Relaxed structures from a DFT study of CH3C(CH)C(CH2)CH3 adsorbed on Ru(0001)

They can include metastable forms and reference structures, such as a clean host or a free molecule. Learned potentials proposed many of the starting structures, and made any amorphous part.

A slab (C6H9Ru64), relaxed in rev-vdW-DF2 with the first 32 atoms held:
79
Lattice="10.8425 0 0 -5.4212 9.3898 0 0 0 25" pbc="T T F"
Ru 0 1.565 6
Ru 2.711 1.565 6
Ru 5.421 1.565 6
Ru 8.132 1.565 6
Ru -1.355 3.912 6
Ru 1.355 3.912 6
Ru 4.066 3.912 6
Ru 6.777 3.912 6
Ru -2.711 6.26 6
Ru 0 6.26 6
Ru 2.711 6.26 6
Ru 5.421 6.26 6
Ru -4.066 8.607 6
Ru -1.355 8.607 6
Ru 1.355 8.607 6
Ru 4.066 8.607 6
Ru 1.355 0.783 8.138
Ru 4.066 0.783 8.138
Ru 6.777 0.783 8.138
Ru 9.487 0.783 8.138
Ru 0 3.13 8.138
Ru 2.711 3.13 8.138
Ru 5.421 3.13 8.138
Ru 8.132 3.13 8.138
Ru -1.355 5.477 8.138
Ru 1.355 5.477 8.138
Ru 4.066 5.477 8.138
Ru 6.777 5.477 8.138
Ru -2.711 7.825 8.138
Ru 0 7.825 8.138
Ru 2.711 7.825 8.138
Ru 5.421 7.825 8.138
Ru 4.06 3.904 10.232
Ru -0.001 6.26 10.244
Ru 0.006 1.564 10.276
Ru 2.721 1.557 10.261
Ru 5.432 1.562 10.284
Ru 8.142 1.558 10.264
Ru -1.342 3.914 10.268
Ru 1.363 3.907 10.265
Ru 6.778 3.904 10.282
Ru -2.701 6.253 10.273
Ru 2.72 6.251 10.277
Ru 5.434 6.261 10.257
Ru -4.062 8.603 10.273
Ru -1.342 8.596 10.283
Ru 1.362 8.608 10.271
Ru 4.084 8.61 10.272
Ru 4.073 0.736 12.327
Ru 1.37 0.79 12.336
Ru 6.78 0.806 12.329
Ru 9.495 0.797 12.33
Ru 0.01 3.12 12.331
Ru 8.14 3.129 12.331
Ru -1.37 5.46 12.326
Ru 6.825 5.496 12.325
Ru -2.72 7.822 12.329
Ru -0.009 7.833 12.331
Ru 5.443 7.832 12.328
Ru 2.662 3.082 12.386
Ru 5.452 3.122 12.37
Ru 1.387 5.511 12.442
Ru 4.094 5.494 12.365
Ru 2.717 7.853 12.355
C 3.903 3.892 13.794
C 1.69 6.816 14.209
H 4.823 3.36 14.255
H 2.557 7.566 14.292
C 3.54 5.117 14.463
C 2.069 5.446 14.501
H 0.804 7.23 14.715
H 1.359 3.568 15.314
H 0.158 4.887 15.373
H 5.46 5.435 15.42
C 1.227 4.649 15.475
C 4.401 5.692 15.567
H 4.323 6.79 15.603
H 1.534 4.882 16.512
H 4.079 5.301 16.55

A slab (C6H9Ru64), relaxed in rev-vdW-DF2 with the first 32 atoms held:
79
Lattice="10.8425 0 0 -5.4212 9.3898 0 0 0 25" pbc="T T F"
Ru 0 1.565 6
Ru 2.711 1.565 6
Ru 5.421 1.565 6
Ru 8.132 1.565 6
Ru -1.355 3.912 6
Ru 1.355 3.912 6
Ru 4.066 3.912 6
Ru 6.777 3.912 6
Ru -2.711 6.26 6
Ru 0 6.26 6
Ru 2.711 6.26 6
Ru 5.421 6.26 6
Ru -4.066 8.607 6
Ru -1.355 8.607 6
Ru 1.355 8.607 6
Ru 4.066 8.607 6
Ru 1.355 0.783 8.138
Ru 4.066 0.783 8.138
Ru 6.777 0.783 8.138
Ru 9.487 0.783 8.138
Ru 0 3.13 8.138
Ru 2.711 3.13 8.138
Ru 5.421 3.13 8.138
Ru 8.132 3.13 8.138
Ru -1.355 5.477 8.138
Ru 1.355 5.477 8.138
Ru 4.066 5.477 8.138
Ru 6.777 5.477 8.138
Ru -2.711 7.825 8.138
Ru 0 7.825 8.138
Ru 2.711 7.825 8.138
Ru 5.421 7.825 8.138
Ru 2.72 1.578 10.229
Ru 1.354 3.915 10.248
Ru 0.006 1.557 10.28
Ru 5.431 1.555 10.266
Ru 8.147 1.562 10.271
Ru -1.357 3.909 10.272
Ru 4.073 3.906 10.268
Ru 6.782 3.906 10.271
Ru -2.707 6.257 10.277
Ru 0.012 6.26 10.273
Ru 2.718 6.257 10.277
Ru 5.429 6.256 10.27
Ru -4.062 8.614 10.282
Ru -1.35 8.604 10.265
Ru 1.364 8.601 10.275
Ru 4.074 8.604 10.265
Ru 6.814 0.758 12.329
Ru 9.501 0.777 12.33
Ru -0.035 3.148 12.323
Ru 8.162 3.13 12.323
Ru -1.349 5.486 12.329
Ru 1.365 5.463 12.33
Ru 4.05 5.478 12.33
Ru 6.803 5.494 12.325
Ru -2.707 7.785 12.327
Ru 0.004 7.806 12.328
Ru 2.721 7.824 12.331
Ru 5.421 7.823 12.333
Ru 1.344 0.764 12.372
Ru 4.098 0.761 12.37
Ru 2.689 3.173 12.363
Ru 5.442 3.163 12.443
C 2.802 1.735 13.805
H 1.859 1.238 14.252
C 4.003 1.341 14.506
C 5.159 2.268 14.575
C 5.016 3.689 14.554
H 6.752 0.754 14.706
H 4.021 4.123 14.706
H 5.837 4.274 14.98
H 7.259 2.426 15.094
C 6.43 1.71 15.178
H -2.355 8.968 15.332
C 3.935 0.224 15.526
H -0.591 8.976 15.502
H 6.279 1.48 16.249
H 3.842 0.639 16.547

A slab (C6H9Ru64), relaxed in rev-vdW-DF2 with the first 32 atoms held:
79
Lattice="10.8425 0 0 -5.4212 9.3898 0 0 0 25" pbc="T T F"
Ru 0 1.565 6
Ru 2.711 1.565 6
Ru 5.421 1.565 6
Ru 8.132 1.565 6
Ru -1.355 3.912 6
Ru 1.355 3.912 6
Ru 4.066 3.912 6
Ru 6.777 3.912 6
Ru -2.711 6.26 6
Ru 0 6.26 6
Ru 2.711 6.26 6
Ru 5.421 6.26 6
Ru -4.066 8.607 6
Ru -1.355 8.607 6
Ru 1.355 8.607 6
Ru 4.066 8.607 6
Ru 1.355 0.783 8.138
Ru 4.066 0.783 8.138
Ru 6.777 0.783 8.138
Ru 9.487 0.783 8.138
Ru 0 3.13 8.138
Ru 2.711 3.13 8.138
Ru 5.421 3.13 8.138
Ru 8.132 3.13 8.138
Ru -1.355 5.477 8.138
Ru 1.355 5.477 8.138
Ru 4.066 5.477 8.138
Ru 6.777 5.477 8.138
Ru -2.711 7.825 8.138
Ru 0 7.825 8.138
Ru 2.711 7.825 8.138
Ru 5.421 7.825 8.138
Ru 2.717 6.272 10.238
Ru 0.006 1.561 10.271
Ru 2.718 1.557 10.269
Ru 5.438 1.562 10.275
Ru 8.141 1.556 10.272
Ru -1.35 3.911 10.261
Ru 1.36 3.912 10.273
Ru 4.07 3.902 10.261
Ru 6.783 3.907 10.268
Ru -2.698 6.255 10.271
Ru 0.006 6.255 10.276
Ru 5.432 6.262 10.284
Ru -4.059 8.601 10.266
Ru -1.35 8.599 10.277
Ru 1.356 8.597 10.274
Ru 4.061 8.597 10.251
Ru 1.39 0.796 12.319
Ru 4.074 0.784 12.326
Ru 6.757 0.79 12.33
Ru 9.506 0.817 12.338
Ru -0.002 3.131 12.32
Ru 2.709 3.075 12.32
Ru 5.427 3.129 12.322
Ru 8.142 3.127 12.325
Ru -1.353 5.468 12.331
Ru 6.814 5.46 12.322
Ru -2.706 7.816 12.324
Ru -0.04 7.841 12.332
Ru 1.326 5.443 12.364
Ru 4.127 5.432 12.37
Ru 5.443 7.815 12.422
Ru 2.673 7.892 12.495
C 2.749 6.237 13.743
C 4.188 8.529 14.098
H 1.837 5.685 14.225
H 3.034 8.486 14.271
C 3.976 6.103 14.509
H 9.943 0.094 14.555
C 4.836 7.298 14.555
H 3.431 4.205 15.378
H 6.652 6.498 15.43
H -4.276 8.271 15.402
C 5.973 7.357 15.541
H 5.136 4.638 15.608
C 4.114 5.044 15.575
H 3.883 5.46 16.572
H 5.583 7.347 16.576

A slab (C6H9Ru64), relaxed in rev-vdW-DF2 with the first 32 atoms held:
79
Lattice="10.8425 0 0 -5.4212 9.3898 0 0 0 25" pbc="T T F"
Ru 0 1.565 6
Ru 2.711 1.565 6
Ru 5.421 1.565 6
Ru 8.132 1.565 6
Ru -1.355 3.912 6
Ru 1.355 3.912 6
Ru 4.066 3.912 6
Ru 6.777 3.912 6
Ru -2.711 6.26 6
Ru 0 6.26 6
Ru 2.711 6.26 6
Ru 5.421 6.26 6
Ru -4.066 8.607 6
Ru -1.355 8.607 6
Ru 1.355 8.607 6
Ru 4.066 8.607 6
Ru 1.355 0.783 8.138
Ru 4.066 0.783 8.138
Ru 6.777 0.783 8.138
Ru 9.487 0.783 8.138
Ru 0 3.13 8.138
Ru 2.711 3.13 8.138
Ru 5.421 3.13 8.138
Ru 8.132 3.13 8.138
Ru -1.355 5.477 8.138
Ru 1.355 5.477 8.138
Ru 4.066 5.477 8.138
Ru 6.777 5.477 8.138
Ru -2.711 7.825 8.138
Ru 0 7.825 8.138
Ru 2.711 7.825 8.138
Ru 5.421 7.825 8.138
Ru 2.729 1.569 10.229
Ru -2.704 6.252 10.237
Ru 0.02 1.564 10.273
Ru 5.431 1.562 10.278
Ru 8.134 1.562 10.282
Ru -1.35 3.91 10.276
Ru 1.367 3.902 10.267
Ru 4.068 3.914 10.273
Ru 6.782 3.896 10.272
Ru 5.422 6.246 10.267
Ru -0.005 6.255 10.27
Ru 2.725 6.261 10.269
Ru -4.047 8.609 10.264
Ru -1.359 8.608 10.271
Ru 1.362 8.601 10.277
Ru 4.061 8.601 10.257
Ru 4.065 0.796 12.322
Ru 6.757 0.779 12.333
Ru 2.702 3.121 12.33
Ru 5.42 3.121 12.33
Ru 8.136 3.101 12.328
Ru 0.007 3.173 12.328
Ru -1.342 5.468 12.338
Ru 1.358 5.48 12.325
Ru 4.046 5.467 12.332
Ru 6.769 5.451 12.346
Ru 0.023 7.832 12.325
Ru 2.676 7.796 12.333
Ru 1.323 0.803 12.378
Ru 9.481 0.798 12.357
Ru -2.701 7.812 12.444
Ru 5.417 7.822 12.375
C 0.209 0.01 13.89
C -2.993 6.468 14.172
H 10.127 0.495 14.349
H 6.976 5.727 14.268
C -3.357 7.837 14.499
C 6.013 8.166 14.508
H -2.103 6.037 14.663
H 2.813 0.311 15.309
H -1.433 8.36 15.365
H 4.119 7.822 15.501
C -2.497 8.618 15.472
H 5.243 6.447 15.592
C 5.178 7.545 15.606
H -2.805 8.394 16.511
H 5.533 7.889 16.594

A slab (C6H9Ru64), relaxed in rev-vdW-DF2 with the first 32 atoms held:
79
Lattice="10.8425 0 0 -5.4212 9.3898 0 0 0 25" pbc="T T F"
Ru 0 1.565 6
Ru 2.711 1.565 6
Ru 5.421 1.565 6
Ru 8.132 1.565 6
Ru -1.355 3.912 6
Ru 1.355 3.912 6
Ru 4.066 3.912 6
Ru 6.777 3.912 6
Ru -2.711 6.26 6
Ru 0 6.26 6
Ru 2.711 6.26 6
Ru 5.421 6.26 6
Ru -4.066 8.607 6
Ru -1.355 8.607 6
Ru 1.355 8.607 6
Ru 4.066 8.607 6
Ru 1.355 0.783 8.138
Ru 4.066 0.783 8.138
Ru 6.777 0.783 8.138
Ru 9.487 0.783 8.138
Ru 0 3.13 8.138
Ru 2.711 3.13 8.138
Ru 5.421 3.13 8.138
Ru 8.132 3.13 8.138
Ru -1.355 5.477 8.138
Ru 1.355 5.477 8.138
Ru 4.066 5.477 8.138
Ru 6.777 5.477 8.138
Ru -2.711 7.825 8.138
Ru 0 7.825 8.138
Ru 2.711 7.825 8.138
Ru 5.421 7.825 8.138
Ru 4.062 3.914 10.228
Ru 0.002 1.566 10.266
Ru 2.72 1.566 10.268
Ru 5.419 1.565 10.269
Ru 8.145 1.559 10.263
Ru -1.338 3.912 10.258
Ru 1.364 3.901 10.275
Ru 6.783 3.913 10.265
Ru 5.439 6.248 10.262
Ru -2.706 6.253 10.263
Ru 0.012 6.262 10.283
Ru 2.72 6.256 10.284
Ru -4.051 8.595 10.262
Ru -1.346 8.601 10.271
Ru 1.369 8.597 10.281
Ru 4.076 8.604 10.277
Ru 1.355 0.778 12.328
Ru 4.027 0.753 12.33
Ru 9.531 0.761 12.327
Ru 0.027 3.121 12.33
Ru 2.723 3.124 12.328
Ru -1.321 5.489 12.321
Ru 1.366 5.467 12.332
Ru 4.067 5.478 12.322
Ru -2.702 7.843 12.324
Ru 0.012 7.828 12.328
Ru 2.73 7.805 12.334
Ru 5.42 7.839 12.323
Ru 6.772 0.761 12.361
Ru 5.424 3.068 12.365
Ru 8.143 3.118 12.373
Ru 6.769 5.481 12.452
C 6.665 2.51 13.883
H 6.657 1.452 14.319
C 7.62 3.354 14.545
C 7.419 4.822 14.588
C 6.118 5.415 14.561
H 5.244 4.772 14.717
H -1.312 5.44 14.718
H 6.025 6.421 14.979
H -2.504 6.716 15.104
C -2.301 5.641 15.188
H 8.686 1.668 15.373
C 8.581 2.748 15.546
H -1.259 3.194 15.479
H -2.179 5.396 16.26
H 8.211 2.906 16.576
